Relaxed structures: P4/nmm BiOF(001) on Fd-3m Ge(100)

5 cells of BiOF(001) on 4 of Ge(100), with [2-10] along [011]; the film is strained by −4.0% and −4.0% in the plane and +4.5% along its normal. The learned potential PET-MAD placed the film on the substrate, for up to three pairs of terminations. DFT then relaxed up to 6 Å on each side of the interface, with the rest of the substrate held and the rest of the film rigid, and the same atoms of each slab alone.

The interface (30 Bi, 30 F, 64 Ge, 8 H and 30 O atoms), relaxed in r2SCAN+rVV10:
162
Lattice="8.0016 0 0 0 8.0016 0 0 0 56" pbc="T T F"
H 1.194 2.016 7.084
H 2.812 2.007 7.089
H 5.195 2.016 7.084
H 6.813 2.007 7.089
H 1.194 6.016 7.084
H 2.812 6.008 7.089
H 5.195 6.016 7.084
H 6.813 6.008 7.089
Ge 0.005 2.009 8.029
Ge 4.006 2.009 8.029
Ge 0.005 6.01 8.029
Ge 4.006 6.01 8.029
Ge 0.003 0.008 9.406
Ge 4.004 0.008 9.406
Ge 0.003 4.009 9.406
Ge 4.004 4.009 9.406
Ge 2.004 0.005 10.815
Ge 6.004 0.005 10.815
Ge 2.004 4.005 10.815
Ge 6.004 4.005 10.815
Ge 2.001 2.005 12.236
Ge 6.002 2.005 12.236
Ge 2.001 6.005 12.236
Ge 6.002 6.005 12.236
Ge 0 2 13.653
Ge 4.001 2 13.653
Ge 0 6.001 13.653
Ge 4.001 6.001 13.653
Ge 0 0 15.067
Ge 4.001 0 15.067
Ge 0 4.001 15.067
Ge 4.001 4.001 15.067
Ge 2 0 16.482
Ge 6.001 0 16.482
Ge 2 4.001 16.482
Ge 6.001 4.001 16.482
Ge 2 2 17.896
Ge 6.001 2 17.896
Ge 2 6.001 17.896
Ge 6.001 6.001 17.896
Ge 0 2 19.311
Ge 4.001 2 19.311
Ge 0 6.001 19.311
Ge 4.001 6.001 19.311
Ge 0 0 20.725
Ge 4.001 0 20.725
Ge 0 4.001 20.725
Ge 4.001 4.001 20.725
Ge 2 0 22.14
Ge 6.001 0 22.14
Ge 2 4.001 22.14
Ge 6.001 4.001 22.14
Ge 2 2 23.554
Ge 6.001 2 23.554
Ge 2 6.001 23.554
Ge 6.001 6.001 23.554
Ge 3.992 2 24.926
Ge 4.013 5.99 24.929
Ge 7.998 2.003 25.037
Ge 0.004 5.993 25.044
Ge 4.05 3.995 26.329
Ge 4.043 7.994 26.307
Ge 0.001 0.003 26.5
Ge 8 3.992 26.526
Ge 2.082 0.081 27.831
Ge 2.086 3.882 27.85
Ge 5.938 4.052 27.918
Ge 5.944 7.907 27.869
Ge 2.97 5.988 28.695
Ge 5.135 1.954 29.001
Ge 2.58 1.967 29.351
Ge 5.391 6.006 29.37
F 5.681 1.834 30.937
F 0.945 3.395 31.684
F 4.011 4.752 31.689
F 7.553 6.507 31.66
F 2.574 7.939 31.676
Bi 0.239 0.837 32.427
Bi 3.323 2.529 32.431
Bi 6.613 4.133 32.41
Bi 1.766 5.673 32.417
Bi 4.939 7.252 32.418
O 6.592 0.097 33.719
O 7.372 2.478 33.707
O 5.778 5.699 33.738
O 4.187 0.887 33.773
O 1.762 1.667 33.777
O 5.008 3.293 33.754
O 2.548 4.074 33.835
O 0.156 4.894 33.8
O 3.386 6.469 33.791
O 0.99 7.284 33.802
Bi 2.603 0.081 35.129
Bi 5.785 1.688 35.085
Bi 0.943 3.279 35.124
Bi 4.184 4.865 35.12
Bi 7.377 6.506 35.127
F 0.18 0.858 35.98
F 3.379 2.487 35.983
F 6.581 4.099 35.985
F 1.756 5.674 35.998
F 4.993 7.294 35.979
F 2.584 0.095 37.985
F 5.785 1.695 37.985
F 0.984 3.296 37.985
F 4.184 4.896 37.985
F 7.385 6.496 37.985
Bi 0.178 0.897 38.854
Bi 3.379 2.497 38.854
Bi 6.579 4.097 38.854
Bi 1.778 5.698 38.854
Bi 4.979 7.298 38.854
O 6.58 0.097 40.208
O 4.179 0.897 40.208
O 1.779 1.697 40.208
O 7.38 2.497 40.208
O 4.98 3.297 40.208
O 2.579 4.098 40.208
O 0.179 4.898 40.208
O 5.78 5.698 40.208
O 3.379 6.498 40.208
O 0.979 7.298 40.208
Bi 2.583 0.098 41.564
Bi 5.784 1.698 41.564
Bi 0.983 3.298 41.564
Bi 4.183 4.899 41.564
Bi 7.384 6.499 41.564
F 0.179 0.895 42.429
F 3.38 2.495 42.429
F 6.581 4.096 42.429
F 1.78 5.696 42.429
F 4.98 7.296 42.429
F 2.57 0.088 44.439
F 5.77 1.688 44.439
F 0.969 3.288 44.439
F 4.17 4.889 44.439
F 7.371 6.489 44.439
Bi 0.161 0.893 45.319
Bi 3.361 2.494 45.319
Bi 6.562 4.094 45.319
Bi 1.761 5.694 45.319
Bi 4.962 7.295 45.319
O 6.564 0.092 46.664
O 4.163 0.892 46.664
O 1.763 1.692 46.664
O 7.364 2.492 46.664
O 4.964 3.292 46.664
O 2.563 4.093 46.664
O 0.163 4.893 46.664
O 5.763 5.693 46.664
O 3.364 6.493 46.664
O 0.963 7.293 46.664
Bi 2.562 0.09 48.016
Bi 5.763 1.69 48.016
Bi 0.962 3.29 48.016
Bi 4.162 4.891 48.016
Bi 7.363 6.491 48.016
F 0.167 0.895 48.834
F 3.368 2.495 48.834
F 6.569 4.095 48.834
F 1.768 5.696 48.834
F 4.968 7.296 48.834

The strained slab of P4/nmm BiOF(001) alone (30 Bi, 30 F and 30 O atoms), relaxed in r2SCAN+rVV10:
90
Lattice="8.0016 0 0 0 8.0016 0 0 0 30.72" pbc="T T F"
F 2.621 0.073 6.772
F 5.819 1.675 6.771
F 1.019 3.277 6.771
F 4.22 4.878 6.771
F 7.418 6.476 6.774
Bi 0.218 0.875 7.573
Bi 3.418 2.475 7.574
Bi 6.62 4.077 7.574
Bi 1.818 5.675 7.572
Bi 5.019 7.277 7.573
O 6.618 0.076 8.919
O 4.221 0.875 8.919
O 1.817 1.676 8.919
O 7.421 2.476 8.919
O 5.019 3.277 8.918
O 2.619 4.077 8.918
O 0.219 4.876 8.919
O 5.82 5.677 8.918
O 3.418 6.477 8.917
O 1.02 7.276 8.918
Bi 2.619 0.076 10.264
Bi 5.82 1.677 10.264
Bi 1.019 3.276 10.265
Bi 4.219 4.878 10.264
Bi 7.42 6.478 10.263
F 0.219 0.875 11.125
F 3.421 2.477 11.127
F 6.622 4.076 11.124
F 1.82 5.678 11.13
F 5.022 7.277 11.13
F 2.64 0.084 13.137
F 5.84 1.684 13.137
F 1.04 3.284 13.137
F 4.24 4.885 13.137
F 7.441 6.485 13.137
Bi 0.234 0.886 14.007
Bi 3.434 2.486 14.007
Bi 6.635 4.086 14.007
Bi 1.834 5.687 14.007
Bi 5.035 7.287 14.007
O 6.636 0.086 15.361
O 4.235 0.886 15.361
O 1.835 1.686 15.361
O 7.436 2.486 15.361
O 5.035 3.286 15.361
O 2.635 4.087 15.361
O 0.234 4.887 15.361
O 5.835 5.687 15.361
O 3.435 6.487 15.361
O 1.034 7.287 15.361
Bi 2.639 0.087 16.716
Bi 5.839 1.687 16.716
Bi 1.038 3.287 16.716
Bi 4.239 4.888 16.716
Bi 7.439 6.488 16.716
F 0.235 0.884 17.582
F 3.436 2.485 17.582
F 6.636 4.085 17.582
F 1.835 5.685 17.582
F 5.036 7.285 17.582
F 2.625 0.077 19.591
F 5.826 1.677 19.591
F 1.025 3.277 19.591
F 4.226 4.878 19.591
F 7.426 6.478 19.591
Bi 0.216 0.882 20.472
Bi 3.417 2.483 20.472
Bi 6.618 4.083 20.472
Bi 1.817 5.683 20.472
Bi 5.017 7.284 20.472
O 6.62 0.081 21.817
O 4.219 0.881 21.817
O 1.819 1.681 21.817
O 7.42 2.481 21.817
O 5.019 3.281 21.817
O 2.619 4.082 21.817
O 0.218 4.882 21.817
O 5.819 5.682 21.817
O 3.419 6.482 21.817
O 1.018 7.282 21.817
Bi 2.618 0.079 23.169
Bi 5.818 1.679 23.169
Bi 1.017 3.279 23.169
Bi 4.218 4.88 23.169
Bi 7.419 6.48 23.169
F 0.223 0.884 23.987
F 3.424 2.484 23.987
F 6.624 4.084 23.987
F 1.823 5.685 23.987
F 5.024 7.285 23.987
